Relaxed structures from a DFT study of these cases:
- HfCl4 adsorbed on a full inhibitor layer of 1,2-ethanedithiol (bound by ethanedithiol + NH2* → C2H5S2* + NH3; 3.4 per nm²) on amorphous Si3N4 with 4.3 NH2 and 4.3 NH per nm²
- the reaction [C2H4S2]H* + HfCl4 → [C2H4S2]HfCl3* + HCl at a full inhibitor layer of 1,2-ethanedithiol (bound by ethanedithiol + NH2* → C2H5S2* + NH3; 3.4 per nm²) on amorphous Si3N4 with 4.3 NH2 and 4.3 NH per nm²
- the reaction N-H* + HfCl4 → N-HfCl3* + HCl at a full inhibitor layer of 1,2-ethanedithiol (bound by ethanedithiol + NH2* → C2H5S2* + NH3; 3.4 per nm²) on amorphous Si3N4 with 4.3 NH2 and 4.3 NH per nm²
- HfCl4 adsorbed on a full inhibitor layer of 1,2-ethanedithiol (bound by ethanedithiol + NH2* → C2H5S2* + NH3; 3.4 per nm²), less one molecule per cell, on amorphous Si3N4 with 4.3 NH2 and 4.3 NH per nm²
- the reaction [C2H4S2]H* + HfCl4 → [C2H4S2]HfCl3* + HCl at a full inhibitor layer of 1,2-ethanedithiol (bound by ethanedithiol + NH2* → C2H5S2* + NH3; 3.4 per nm²), less one molecule per cell, on amorphous Si3N4 with 4.3 NH2 and 4.3 NH per nm²
- the reaction N-H* + HfCl4 → N-HfCl3* + HCl at a full inhibitor layer of 1,2-ethanedithiol (bound by ethanedithiol + NH2* → C2H5S2* + NH3; 3.4 per nm²), less one molecule per cell, on amorphous Si3N4 with 4.3 NH2 and 4.3 NH per nm²

They can include metastable forms and reference structures, such as a clean host or a free molecule. Learned potentials proposed many of the starting structures, and made any amorphous part.

A slab (C8Cl4H40HfN42S8Si31), relaxed in r2SCAN+rVV10 with the first 39 atoms held:
134
Lattice="10.7284 0 0 0.5929 10.8538 0 0 0 27.5" pbc="T T F"
H 2.188 4.547 6
H 5.754 2.33 6.18
H 10.494 4.261 6.169
H 3.997 7.335 6.398
H 6.981 8.052 6.417
H 3.483 2.948 6.589
H 6.258 10.457 6.727
H 5.228 4.859 6.786
Si 1.007 4.577 6.898
H 1.956 8.568 7.009
H 10.335 1.802 7.178
N 3.734 6.919 7.282
Si 5.192 1.868 7.478
N 3.711 2.662 7.536
N 8.811 6.255 7.483
H 2.967 10.382 7.474
N 5.474 0.144 7.553
H 8.732 0.884 7.605
H 11.187 8.916 7.608
N 0.959 6.191 7.706
Si 7.428 7.49 7.714
N 8.138 0.096 7.828
Si 4.791 5.75 7.882
Si 2.231 7.385 7.867
N 10.335 8.554 8.019
N 1.193 3.546 8.275
Si 10.277 6.88 8.401
N 3.258 10.443 8.433
Si 10.619 2.415 8.501
N 6.178 6.616 8.522
Si 6.697 0.455 8.707
N 6.376 2.136 8.839
Si 2.889 3.427 8.774
Si 9.291 9.658 8.783
Si 8.696 4.95 8.914
N 7.897 8.588 8.904
N 9.094 3.269 8.985
N 3.942 4.813 9.137
N 2.371 7.853 9.543
Si 2.259 0.799 9.613
N 0.541 1.149 9.565
Si 3.477 9.263 9.636
N 9.806 5.948 9.777
Si 7.487 3.031 9.853
N 7.273 4.742 9.892
N 3.078 2.267 10
N 4.978 8.651 10.028
Si 6.639 8.919 10.036
Si 6.422 6.201 10.215
N 7.102 10.531 10.343
N 9.643 10.538 10.312
Si 3.933 5.089 10.82
N 3.414 10.568 10.805
Si 10.521 0.284 10.902
Si 1.971 7.071 11.1
N 7.024 7.593 11.093
N 5.006 6.287 11.229
N 2.315 5.344 11.282
Si 10.046 5.763 11.441
N 7.755 2.473 11.495
Si 8.424 10.32 11.505
Si 3.666 2.451 11.617
N 4.659 3.792 11.618
Si 4.709 7.941 11.629
N 0.967 9.704 11.607
N 11.105 7.081 11.692
N 10.543 4.132 11.843
N 3.037 7.996 12.139
N 4.741 1.252 12.209
Si 4.364 10.697 12.25
N 10.484 1.379 12.277
Si 9.428 2.794 12.312
N 8.953 8.84 12.328
Si 1.46 4.272 12.385
Si 10.635 8.58 12.394
H 5.025 4.071 12.525
N 8.739 6.025 12.503
Si 7.904 7.49 12.54
Si 6.442 1.719 12.575
N 2.242 2.716 12.591
N 5.269 9.275 12.627
Si 2.128 9.356 12.849
N 7.391 0.349 12.905
H 8.536 5.264 13.149
Si 1.277 1.413 13.245
N 2.94 10.826 13.321
H 5.349 9.118 13.629
H 3.692 6.009 13.792
N 0.843 8.779 13.848
H 7.936 10.654 13.755
N 8.991 3.332 13.879
S 1.463 5.236 14.322
S 6.132 2.848 14.429
H 9.804 3.573 14.442
S 6.782 7.433 14.376
H 8.385 2.757 14.452
H 3.712 4.386 14.517
H 0.977 8.021 14.502
H 3.875 1.956 14.554
C 3.273 5.384 14.583
H 9.834 6.952 14.736
H 9.607 0.555 14.779
H 7.962 5.441 15.148
S 0.81 1.941 15.249
C 4.695 2.06 15.262
H 5.786 10.773 15.279
C 7.885 6.473 15.496
C 10.279 0.653 15.634
C 9.248 7.126 15.639
H 9.163 8.203 15.795
H 0.637 10.549 15.79
C 3.616 5.971 15.941
C 4.99 0.744 15.966
H 4.401 2.805 16.005
H 2.642 0.222 16.064
H 4.702 5.98 16.066
S 3.109 7.719 16.102
H 7.347 6.481 16.443
H 1.831 7.483 16.504
H 5.838 0.829 16.646
H 9.004 2.028 16.719
H 3.173 5.419 16.771
C 9.524 1.08 16.876
S 3.566 0.34 17.04
S 10.255 6.394 16.97
S 8.824 10.728 17.293
H 10.191 1.204 17.73
Cl 6.124 8.4 17.671
H 9.642 9.809 17.84
H 9.636 7.017 17.989
Cl 1.702 9.697 18.32
Hf 3.945 8.828 18.545
Cl 3.454 6.734 19.455
Cl 4.58 10.051 20.412

A slab (C8Cl4H40HfN42S8Si31), relaxed in r2SCAN+rVV10 with the first 39 atoms held:
134
Lattice="10.7284 0 0 0.5929 10.8538 0 0 0 27.5" pbc="T T F"
H 2.188 4.547 6
H 5.754 2.33 6.18
H 10.494 4.261 6.169
H 3.997 7.335 6.398
H 6.981 8.052 6.417
H 3.483 2.948 6.589
H 6.258 10.457 6.727
H 5.228 4.859 6.786
Si 1.007 4.577 6.898
H 1.956 8.568 7.009
H 10.335 1.802 7.178
N 3.734 6.919 7.282
Si 5.192 1.868 7.478
N 3.711 2.662 7.536
N 8.811 6.255 7.483
H 2.967 10.382 7.474
N 5.474 0.144 7.553
H 8.732 0.884 7.605
H 11.187 8.916 7.608
N 0.959 6.191 7.706
Si 7.428 7.49 7.714
N 8.138 0.096 7.828
Si 4.791 5.75 7.882
Si 2.231 7.385 7.867
N 10.335 8.554 8.019
N 1.193 3.546 8.275
Si 10.277 6.88 8.401
N 3.258 10.443 8.433
Si 10.619 2.415 8.501
N 6.178 6.616 8.522
Si 6.697 0.455 8.707
N 6.376 2.136 8.839
Si 2.889 3.427 8.774
Si 9.291 9.658 8.783
Si 8.696 4.95 8.914
N 7.897 8.588 8.904
N 9.094 3.269 8.985
N 3.942 4.813 9.137
N 2.371 7.853 9.543
Si 2.258 0.799 9.611
N 0.541 1.15 9.568
Si 3.483 9.259 9.63
N 9.798 5.955 9.778
Si 7.488 3.032 9.854
N 7.273 4.742 9.894
N 3.075 2.269 10.003
N 4.983 8.647 10.03
Si 6.642 8.917 10.038
Si 6.423 6.202 10.217
N 7.103 10.53 10.343
N 9.645 10.546 10.31
Si 3.933 5.09 10.824
N 3.418 10.562 10.791
Si 10.524 0.286 10.909
Si 1.971 7.071 11.102
N 7.033 7.591 11.095
N 5.009 6.287 11.232
N 2.315 5.344 11.294
Si 10.038 5.765 11.442
N 7.754 2.479 11.501
Si 8.429 10.326 11.501
Si 3.663 2.456 11.619
N 4.659 3.796 11.628
Si 4.711 7.94 11.634
N 0.963 9.698 11.604
N 11.103 7.082 11.687
N 10.525 4.122 11.811
N 3.039 7.992 12.146
N 4.747 1.252 12.186
Si 4.37 10.697 12.227
N 10.49 1.378 12.291
Si 9.427 2.792 12.321
N 8.961 8.849 12.33
Si 1.44 4.261 12.371
Si 10.64 8.575 12.403
H 4.992 4.077 12.547
N 8.744 6.036 12.525
Si 7.912 7.503 12.545
Si 6.444 1.726 12.573
N 2.243 2.723 12.602
N 5.272 9.277 12.624
Si 2.132 9.362 12.835
N 7.395 0.356 12.9
H 8.562 5.278 13.181
Si 1.288 1.405 13.254
N 2.94 10.831 13.28
H 5.275 9.143 13.634
H 7.956 10.652 13.743
N 9.013 3.32 13.896
N 0.863 8.778 13.853
H 3.418 6.129 14.242
S 1.194 5.199 14.289
S 6.102 2.833 14.442
S 6.801 7.525 14.394
H 4.044 1.582 14.486
H 8.388 2.773 14.475
H 9.815 3.593 14.46
H 0.973 8.047 14.544
C 2.891 5.452 14.92
H 9.56 0.699 14.975
H 3.425 4.5 14.962
H 7.778 5.378 15.023
H 9.748 6.9 15.048
C 4.781 1.839 15.242
S 0.922 1.871 15.302
H 6.101 0.098 15.468
C 7.709 6.362 15.488
C 10.343 0.648 15.735
H 0.627 10.498 15.729
H 4.304 2.522 15.948
C 9.064 6.896 15.898
H 4.841 7.138 15.901
C 5.284 0.601 15.984
H 2.892 0.179 16.08
S 4.545 10.192 16.087
C 2.735 6.075 16.298
H 2.088 6.952 16.274
H 8.986 7.912 16.285
H 7.059 6.271 16.359
H 5.624 0.836 16.992
H 2.299 5.369 17.007
S 4.336 6.565 17.015
C 9.806 1.018 17.103
H 9.385 2.027 17.099
S 9.852 5.812 17.132
S 9.037 10.777 17.596
Cl 2.003 9.098 17.743
H 10.591 0.988 17.86
H 9.794 9.709 17.906
Cl 6.585 8.495 18.146
H 9.066 6.176 18.161
Hf 4.267 8.959 18.559
Cl 3.887 0.222 19.511
Cl 3.878 7.594 20.399

A slab (C8H40N42S8Si31), relaxed in r2SCAN+rVV10 with the first 39 atoms held:
129
Lattice="10.7284 0 0 0.5929 10.8538 0 0 0 25" pbc="T T F"
H 2.188 4.547 6
H 5.754 2.33 6.18
H 10.494 4.261 6.169
H 3.997 7.335 6.398
H 6.981 8.052 6.418
H 3.483 2.948 6.589
H 6.258 10.457 6.727
H 5.228 4.859 6.786
Si 1.007 4.577 6.898
H 1.956 8.568 7.009
H 10.335 1.802 7.179
N 3.734 6.919 7.282
Si 5.192 1.868 7.478
N 3.711 2.662 7.536
N 8.811 6.255 7.483
H 2.967 10.382 7.474
N 5.474 0.144 7.553
H 8.732 0.884 7.606
H 11.187 8.916 7.608
N 0.959 6.191 7.706
Si 7.428 7.49 7.714
N 8.138 0.096 7.828
Si 4.791 5.75 7.882
Si 2.231 7.385 7.867
N 10.335 8.554 8.019
N 1.193 3.546 8.275
Si 10.277 6.88 8.401
N 3.258 10.443 8.433
Si 10.619 2.415 8.501
N 6.178 6.616 8.522
Si 6.697 0.455 8.707
N 6.376 2.136 8.839
Si 2.889 3.427 8.774
Si 9.291 9.658 8.783
Si 8.696 4.95 8.914
N 7.897 8.588 8.904
N 9.094 3.269 8.985
N 3.942 4.813 9.137
N 2.371 7.853 9.543
Si 2.258 0.799 9.612
N 0.541 1.147 9.565
Si 3.481 9.261 9.636
Si 7.489 3.031 9.85
N 9.796 5.957 9.777
N 7.275 4.742 9.897
N 3.075 2.267 10.002
N 4.982 8.652 10.04
Si 6.644 8.916 10.04
Si 6.424 6.202 10.219
N 7.105 10.53 10.343
N 9.649 10.542 10.308
Si 3.932 5.088 10.823
N 3.41 10.565 10.803
Si 10.525 0.285 10.906
Si 1.971 7.066 11.099
N 7.03 7.593 11.104
N 5.008 6.284 11.233
N 2.312 5.339 11.283
Si 10.034 5.764 11.439
N 7.758 2.469 11.488
Si 8.432 10.332 11.499
Si 3.661 2.451 11.619
N 4.654 3.791 11.621
Si 4.71 7.936 11.638
N 0.959 9.702 11.619
N 11.103 7.078 11.685
N 10.525 4.123 11.803
N 3.037 7.987 12.144
N 4.739 1.249 12.199
Si 4.363 10.695 12.245
N 10.487 1.377 12.283
Si 9.424 2.792 12.307
N 8.96 8.854 12.33
Si 1.437 4.26 12.363
Si 10.637 8.569 12.402
H 5.012 4.067 12.533
N 8.745 6.039 12.527
Si 6.441 1.735 12.564
N 2.235 2.718 12.598
Si 7.913 7.507 12.556
N 5.258 9.269 12.649
Si 2.129 9.349 12.841
N 7.4 0.367 12.899
H 8.556 5.27 13.169
Si 1.278 1.41 13.254
N 2.935 10.82 13.314
H 5.229 9.091 13.651
H 7.879 10.634 13.714
N 9.001 3.337 13.87
N 0.863 8.742 13.856
S 1.244 5.189 14.289
S 6.111 2.907 14.374
H 9.803 3.602 14.437
S 6.846 7.559 14.434
H 8.376 2.794 14.452
H 0.992 7.959 14.486
H 3.877 1.972 14.614
H 3.506 4.367 14.61
H 3.451 6.139 14.563
H 6.048 10.845 14.748
H 9.823 0.283 14.797
C 2.954 5.244 14.948
H 7.625 5.305 14.931
H 9.73 6.659 15.056
C 4.773 1.983 15.233
S 0.832 1.892 15.282
C 7.647 6.26 15.454
C 5.194 0.583 15.628
C 10.422 0.505 15.683
H 3.545 10.686 15.652
C 9.046 6.622 15.905
H 0.863 10.468 15.927
H 4.57 2.589 16.118
H 8.609 10.042 16.145
H 6.072 0.612 16.277
H 6.976 6.161 16.308
H 9.075 7.588 16.408
C 2.854 5.273 16.463
H 8.907 1.77 16.579
S 4.515 10.549 16.581
C 9.525 0.908 16.835
H 2.461 4.325 16.836
H 2.173 6.055 16.802
H 4.67 6.756 16.86
S 9.745 5.343 17
S 4.467 5.491 17.271
S 9.069 10.369 17.368
H 10.11 1.17 17.718
H 8.917 5.575 18.035

A slab (C8H40N42S8Si31), relaxed in r2SCAN+rVV10 with the first 39 atoms held:
129
Lattice="10.7284 0 0 0.5929 10.8538 0 0 0 25" pbc="T T F"
H 2.188 4.547 6
H 5.754 2.33 6.18
H 10.494 4.261 6.169
H 3.997 7.335 6.398
H 6.981 8.052 6.418
H 3.483 2.948 6.589
H 6.258 10.457 6.727
H 5.228 4.859 6.786
Si 1.007 4.577 6.898
H 1.956 8.568 7.009
H 10.335 1.802 7.179
N 3.734 6.919 7.282
Si 5.192 1.868 7.478
N 3.711 2.662 7.536
N 8.811 6.255 7.483
H 2.967 10.382 7.474
N 5.474 0.144 7.553
H 8.732 0.884 7.606
H 11.187 8.916 7.608
N 0.959 6.191 7.706
Si 7.428 7.49 7.714
N 8.138 0.096 7.828
Si 4.791 5.75 7.882
Si 2.231 7.385 7.867
N 10.335 8.554 8.019
N 1.193 3.546 8.275
Si 10.277 6.88 8.401
N 3.258 10.443 8.433
Si 10.619 2.415 8.501
N 6.178 6.616 8.522
Si 6.697 0.455 8.707
N 6.376 2.136 8.839
Si 2.889 3.427 8.774
Si 9.291 9.658 8.783
Si 8.696 4.95 8.914
N 7.897 8.588 8.904
N 9.094 3.269 8.985
N 3.942 4.813 9.137
N 2.371 7.853 9.543
Si 2.255 0.797 9.614
N 0.537 1.149 9.573
Si 3.48 9.261 9.637
Si 7.489 3.033 9.847
N 9.798 5.955 9.775
N 7.273 4.742 9.892
N 3.079 2.262 9.994
N 4.982 8.653 10.044
Si 6.645 8.913 10.043
Si 6.424 6.202 10.218
N 7.104 10.527 10.346
N 9.644 10.533 10.316
Si 3.934 5.09 10.821
N 3.402 10.562 10.808
Si 10.522 0.282 10.914
Si 1.969 7.069 11.097
N 7.039 7.587 11.1
N 5.008 6.288 11.232
N 2.315 5.343 11.281
Si 10.038 5.761 11.435
N 7.759 2.474 11.485
Si 8.427 10.315 11.51
Si 3.666 2.45 11.609
N 4.66 3.79 11.611
Si 4.705 7.937 11.643
N 0.953 9.697 11.619
N 11.101 7.079 11.677
N 10.529 4.116 11.787
N 3.031 7.991 12.144
N 4.74 1.247 12.194
Si 4.362 10.695 12.249
N 10.492 1.376 12.299
Si 9.425 2.791 12.295
Si 1.438 4.259 12.351
Si 10.632 8.562 12.406
N 8.951 8.839 12.352
H 5.012 4.064 12.526
N 8.75 6.024 12.524
Si 6.443 1.725 12.558
N 2.237 2.72 12.573
Si 7.905 7.483 12.563
N 5.257 9.268 12.651
Si 2.122 9.353 12.843
N 7.393 0.357 12.898
H 8.597 5.26 13.181
Si 1.293 1.421 13.261
N 2.931 10.822 13.32
H 5.245 9.096 13.655
H 7.952 10.673 13.756
N 9.019 3.34 13.865
N 0.854 8.754 13.861
H 3.447 6.205 14.151
S 1.263 5.206 14.272
H 8.359 2.82 14.431
S 6.109 2.89 14.373
H 9.853 3.497 14.428
S 6.773 7.448 14.403
H 3.55 4.463 14.517
H 1.027 8.013 14.535
H 3.888 1.931 14.623
H 9.266 0.707 14.713
C 3.019 5.394 14.746
H 6.103 10.825 14.742
H 7.604 5.193 14.839
C 4.786 1.946 15.238
S 1.022 2.001 15.308
H 9.609 6.704 15.293
C 7.523 6.109 15.42
H 9.776 9.143 15.408
C 5.228 0.55 15.623
H 1.247 10.469 15.604
H 3.623 10.539 15.596
C 9.46 0.575 15.778
C 0.224 0.521 16.032
C 8.847 6.501 16.048
H 4.571 2.544 16.126
C 3.147 5.694 16.23
H 6.778 5.931 16.197
H 6.108 0.58 16.267
H 9.001 1.41 16.312
H 10.196 4.522 16.279
S 9.191 9.929 16.329
H 4.202 5.867 16.459
S 4.565 10.476 16.557
H 8.724 7.393 16.662
H 2.803 4.853 16.835
S 2.283 7.202 16.786
H 1.082 6.624 17.009
H 0.457 0.545 17.097
S 9.493 5.226 17.187

A slab (C8H40N42S8Si31), relaxed in r2SCAN+rVV10 with the first 39 atoms held:
129
Lattice="10.7284 0 0 0.5929 10.8538 0 0 0 25" pbc="T T F"
H 2.188 4.547 6
H 5.754 2.33 6.18
H 10.494 4.261 6.169
H 3.997 7.335 6.398
H 6.981 8.052 6.418
H 3.483 2.948 6.589
H 6.258 10.457 6.727
H 5.228 4.859 6.786
Si 1.007 4.577 6.898
H 1.956 8.568 7.009
H 10.335 1.802 7.179
N 3.734 6.919 7.282
Si 5.192 1.868 7.478
N 3.711 2.662 7.536
N 8.811 6.255 7.483
H 2.967 10.382 7.474
N 5.474 0.144 7.553
H 8.732 0.884 7.606
H 11.187 8.916 7.608
N 0.959 6.191 7.706
Si 7.428 7.49 7.714
N 8.138 0.096 7.828
Si 4.791 5.75 7.882
Si 2.231 7.385 7.867
N 10.335 8.554 8.019
N 1.193 3.546 8.275
Si 10.277 6.88 8.401
N 3.258 10.443 8.433
Si 10.619 2.415 8.501
N 6.178 6.616 8.522
Si 6.697 0.455 8.707
N 6.376 2.136 8.839
Si 2.889 3.427 8.774
Si 9.291 9.658 8.783
Si 8.696 4.95 8.914
N 7.897 8.588 8.904
N 9.094 3.269 8.985
N 3.942 4.813 9.137
N 2.371 7.853 9.543
Si 2.256 0.799 9.611
N 0.539 1.148 9.568
Si 3.479 9.261 9.636
Si 7.49 3.032 9.849
N 9.799 5.953 9.779
N 7.273 4.742 9.894
N 3.079 2.265 9.998
N 4.981 8.653 10.038
Si 6.643 8.916 10.039
Si 6.423 6.201 10.217
N 7.106 10.529 10.346
N 9.648 10.536 10.311
Si 3.931 5.09 10.821
N 3.408 10.567 10.804
Si 10.525 0.281 10.909
Si 1.967 7.068 11.1
N 7.034 7.59 11.095
N 5.006 6.287 11.23
N 2.312 5.341 11.286
Si 10.037 5.762 11.443
N 7.76 2.476 11.49
Si 8.432 10.323 11.504
Si 3.665 2.449 11.614
N 4.658 3.79 11.614
Si 4.704 7.938 11.635
N 0.96 9.698 11.618
N 11.101 7.078 11.688
N 10.528 4.122 11.817
N 3.034 7.991 12.142
N 4.744 1.249 12.199
Si 4.364 10.696 12.243
N 10.489 1.374 12.289
Si 9.428 2.788 12.313
N 8.955 8.846 12.339
Si 1.442 4.259 12.369
Si 10.636 8.568 12.412
H 5.018 4.067 12.524
N 8.743 6.033 12.528
Si 7.906 7.498 12.549
Si 6.447 1.731 12.558
N 2.238 2.712 12.587
N 5.258 9.268 12.645
Si 2.126 9.35 12.849
N 7.404 0.366 12.899
H 8.552 5.265 13.171
Si 1.286 1.408 13.253
N 2.94 10.819 13.317
H 5.222 9.095 13.649
H 7.936 10.66 13.738
N 9.01 3.327 13.885
N 0.857 8.758 13.86
H 3.531 6.155 14.003
S 1.344 5.191 14.306
S 6.114 2.903 14.375
H 3.628 4.428 14.43
S 6.775 7.512 14.392
H 8.377 2.776 14.452
H 9.827 3.541 14.453
H 1.018 8.018 14.534
H 3.895 1.937 14.651
C 3.13 5.375 14.655
H 6.082 10.831 14.682
H 9.785 0.344 14.948
H 7.635 5.325 15.045
H 9.713 6.675 14.951
C 4.808 1.944 15.246
S 0.874 1.918 15.284
C 7.65 6.325 15.479
C 5.258 0.538 15.588
H 3.654 10.523 15.626
C 10.503 0.52 15.75
C 9.06 6.76 15.822
H 0.962 10.467 15.869
C 3.373 5.726 16.111
H 6.166 0.552 16.195
H 4.614 2.519 16.153
H 9.086 7.794 16.168
H 4.45 5.838 16.264
H 7.029 6.305 16.377
S 2.647 7.31 16.649
S 4.631 10.454 16.555
H 3.014 4.938 16.774
H 9.163 1.766 16.902
H 1.41 6.826 16.902
C 9.796 0.886 17.039
S 9.82 5.658 17.062
S 9.258 10.423 17.595
H 10.506 1.112 17.836
H 10.203 9.497 17.835
H 9.061 6.058 18.098

A slab (C8Cl3H39HfN42S8Si31), relaxed in r2SCAN+rVV10 with the first 39 atoms held:
132
Lattice="10.7284 0 0 0.5929 10.8538 0 0 0 27.5" pbc="T T F"
H 2.188 4.547 6
H 5.754 2.33 6.18
H 10.494 4.261 6.169
H 3.997 7.335 6.398
H 6.981 8.052 6.417
H 3.483 2.948 6.589
H 6.258 10.457 6.727
H 5.228 4.859 6.786
Si 1.007 4.577 6.898
H 1.956 8.568 7.009
H 10.335 1.802 7.178
N 3.734 6.919 7.282
Si 5.192 1.868 7.478
N 3.711 2.662 7.536
N 8.811 6.255 7.483
H 2.967 10.382 7.474
N 5.474 0.144 7.553
H 8.732 0.884 7.605
H 11.187 8.916 7.608
N 0.959 6.191 7.706
Si 7.428 7.49 7.714
N 8.138 0.096 7.828
Si 4.791 5.75 7.882
Si 2.231 7.385 7.867
N 10.335 8.554 8.019
N 1.193 3.546 8.275
Si 10.277 6.88 8.401
N 3.258 10.443 8.433
Si 10.619 2.415 8.501
N 6.178 6.616 8.522
Si 6.697 0.455 8.707
N 6.376 2.136 8.839
Si 2.889 3.427 8.774
Si 9.291 9.658 8.783
Si 8.696 4.95 8.914
N 7.897 8.588 8.904
N 9.094 3.269 8.985
N 3.942 4.813 9.137
N 2.371 7.853 9.543
Si 2.262 0.798 9.608
N 0.543 1.15 9.565
Si 3.483 9.256 9.631
Si 7.491 3.031 9.845
N 9.801 5.968 9.784
N 7.275 4.741 9.896
N 3.07 2.27 10.003
N 4.982 8.645 10.038
Si 6.641 8.913 10.037
Si 6.426 6.204 10.223
N 7.098 10.527 10.337
N 9.64 10.554 10.305
Si 3.92 5.095 10.826
N 3.43 10.564 10.788
Si 10.529 0.268 10.889
Si 1.961 7.075 11.113
N 7.031 7.6 11.106
N 5.008 6.283 11.233
N 2.3 5.343 11.302
N 7.764 2.462 11.482
Si 10.031 5.779 11.45
Si 8.425 10.334 11.494
Si 3.65 2.45 11.619
N 4.63 3.798 11.635
Si 4.714 7.935 11.644
N 0.98 9.678 11.56
N 11.105 7.09 11.747
N 10.508 4.12 11.783
N 3.038 7.992 12.143
N 4.75 1.258 12.179
Si 4.394 10.694 12.217
N 10.475 1.36 12.284
Si 9.424 2.79 12.291
N 8.969 8.868 12.337
Si 1.415 4.249 12.371
Si 10.65 8.604 12.448
H 4.993 4.075 12.545
N 8.722 6.04 12.512
Si 6.438 1.745 12.551
N 2.211 2.701 12.595
Si 7.912 7.523 12.564
N 5.272 9.27 12.647
Si 2.143 9.364 12.813
N 7.37 0.362 12.895
Si 1.273 1.37 13.216
H 8.519 5.287 13.161
N 2.961 10.833 13.258
H 5.192 9.095 13.65
H 7.732 10.594 13.661
N 9.049 3.277 13.873
N 0.872 8.867 13.905
S 1.1 5.069 14.315
H 3.94 1.908 14.444
S 6.137 2.908 14.369
H 9.733 3.836 14.368
S 6.882 7.583 14.444
H 9.058 0.337 14.543
H 8.389 2.832 14.493
H 3.425 4.433 14.594
H 7.274 5.27 14.989
H 3.136 6.134 15.01
C 2.751 5.119 15.109
C 4.721 2.081 15.181
H 8.772 6.225 15.164
H 5.61 0.095 15.33
S 1.169 1.15 15.394
C 7.7 6.203 15.355
Cl 3.478 8.65 15.847
S 9.57 10.734 15.812
C 5.032 0.801 15.933
H 4.362 2.837 15.88
Hf 1.166 9.278 15.901
H 10.598 3.077 15.951
H 4.095 0.306 16.191
H 8.522 2.119 16.449
C 10.705 2.092 16.397
C 2.584 4.734 16.569
C 9.342 1.438 16.67
H 2.327 3.677 16.657
Cl 10.732 7.408 16.733
C 7.44 6.345 16.839
H 1.786 5.312 17.037
H 6.38 6.466 17.053
H 0.503 2.21 17.345
H 7.979 7.197 17.255
S 6.002 1.04 17.45
H 7.045 4.058 17.366
S 4.109 4.95 17.538
H 4.08 6.294 17.543
H 9.263 1.163 17.721
S 8.057 4.875 17.72
H 5.036 1.673 18.138
Cl 1.318 10.265 18.132

A slab (C8Cl4H40HfN42S8Si31), relaxed in r2SCAN+rVV10 with the first 39 atoms held:
134
Lattice="10.7284 0 0 0.5929 10.8538 0 0 0 27.5" pbc="T T F"
H 2.188 4.547 6
H 5.754 2.33 6.18
H 10.494 4.261 6.169
H 3.997 7.335 6.398
H 6.981 8.052 6.417
H 3.483 2.948 6.589
H 6.258 10.457 6.727
H 5.228 4.859 6.786
Si 1.007 4.577 6.898
H 1.956 8.568 7.009
H 10.335 1.802 7.178
N 3.734 6.919 7.282
Si 5.192 1.868 7.478
N 3.711 2.662 7.536
N 8.811 6.255 7.483
H 2.967 10.382 7.474
N 5.474 0.144 7.553
H 8.732 0.884 7.605
H 11.187 8.916 7.608
N 0.959 6.191 7.706
Si 7.428 7.49 7.714
N 8.138 0.096 7.828
Si 4.791 5.75 7.882
Si 2.231 7.385 7.867
N 10.335 8.554 8.019
N 1.193 3.546 8.275
Si 10.277 6.88 8.401
N 3.258 10.443 8.433
Si 10.619 2.415 8.501
N 6.178 6.616 8.522
Si 6.697 0.455 8.707
N 6.376 2.136 8.839
Si 2.889 3.427 8.774
Si 9.291 9.658 8.783
Si 8.696 4.95 8.914
N 7.897 8.588 8.904
N 9.094 3.269 8.985
N 3.942 4.813 9.137
N 2.371 7.853 9.543
Si 2.259 0.799 9.611
N 0.542 1.15 9.567
Si 3.478 9.262 9.637
N 9.8 5.952 9.78
Si 7.488 3.031 9.851
N 7.274 4.742 9.897
N 3.08 2.266 9.998
N 4.981 8.652 10.035
Si 6.643 8.915 10.04
Si 6.423 6.203 10.22
N 7.103 10.53 10.345
N 9.645 10.543 10.309
Si 3.929 5.09 10.819
N 3.416 10.569 10.802
Si 10.526 0.279 10.904
Si 1.964 7.072 11.098
N 7.027 7.592 11.102
N 5.004 6.286 11.233
N 2.307 5.342 11.269
Si 10.033 5.769 11.447
N 7.758 2.469 11.492
Si 8.429 10.327 11.503
Si 3.663 2.45 11.614
N 4.654 3.792 11.617
Si 4.701 7.94 11.633
N 0.969 9.7 11.61
N 11.1 7.083 11.693
N 10.528 4.132 11.837
N 3.029 7.991 12.139
N 4.74 1.251 12.209
Si 4.362 10.693 12.247
N 10.484 1.375 12.282
Si 9.427 2.791 12.313
N 8.955 8.849 12.318
Si 1.448 4.271 12.37
Si 10.632 8.581 12.4
H 5.028 4.07 12.521
N 8.737 6.038 12.527
Si 6.443 1.719 12.563
N 2.235 2.715 12.587
Si 7.907 7.508 12.556
N 5.254 9.265 12.649
N 7.393 0.354 12.906
Si 2.125 9.35 12.861
Si 1.281 1.402 13.233
H 8.534 5.274 13.168
N 2.94 10.824 13.317
H 5.19 9.065 13.647
H 3.696 5.914 13.676
H 7.899 10.641 13.74
N 9 3.32 13.885
N 0.828 8.796 13.858
S 1.45 5.254 14.286
S 6.148 2.869 14.403
H 9.791 3.635 14.44
S 6.837 7.56 14.427
H 8.418 2.739 14.475
H 3.665 4.347 14.506
C 3.263 5.361 14.512
H 3.837 2.132 14.554
H 0.955 8.086 14.566
H 9.633 0.54 14.876
H 9.769 6.797 14.93
H 5.504 10.8 14.976
H 7.703 5.377 15.085
C 4.698 2.105 15.221
S 0.849 1.933 15.26
C 7.736 6.38 15.514
C 10.31 0.68 15.721
C 4.918 0.702 15.762
C 3.643 6.015 15.823
C 9.156 6.803 15.834
S 3.378 7.842 15.764
H 0.66 10.58 15.926
H 4.706 5.846 16.001
H 4.502 2.789 16.051
H 2.523 0.732 16.22
H 5.852 0.614 16.317
H 9.186 7.806 16.262
H 7.131 6.374 16.424
H 9.109 2.172 16.729
H 3.068 5.615 16.657
C 9.577 1.207 16.939
S 9.977 5.62 16.95
S 3.602 0.352 16.979
S 8.222 0.107 17.433
H 10.253 1.351 17.782
H 9.568 9.973 17.949
H 9.278 5.952 18.05
Hf 3.768 8.688 17.969
Cl 6.098 8.909 18.375
Cl 1.909 9.905 18.761
Cl 3.455 6.727 19.186
H 8.027 8.316 19.783
Cl 9.27 8.016 19.934
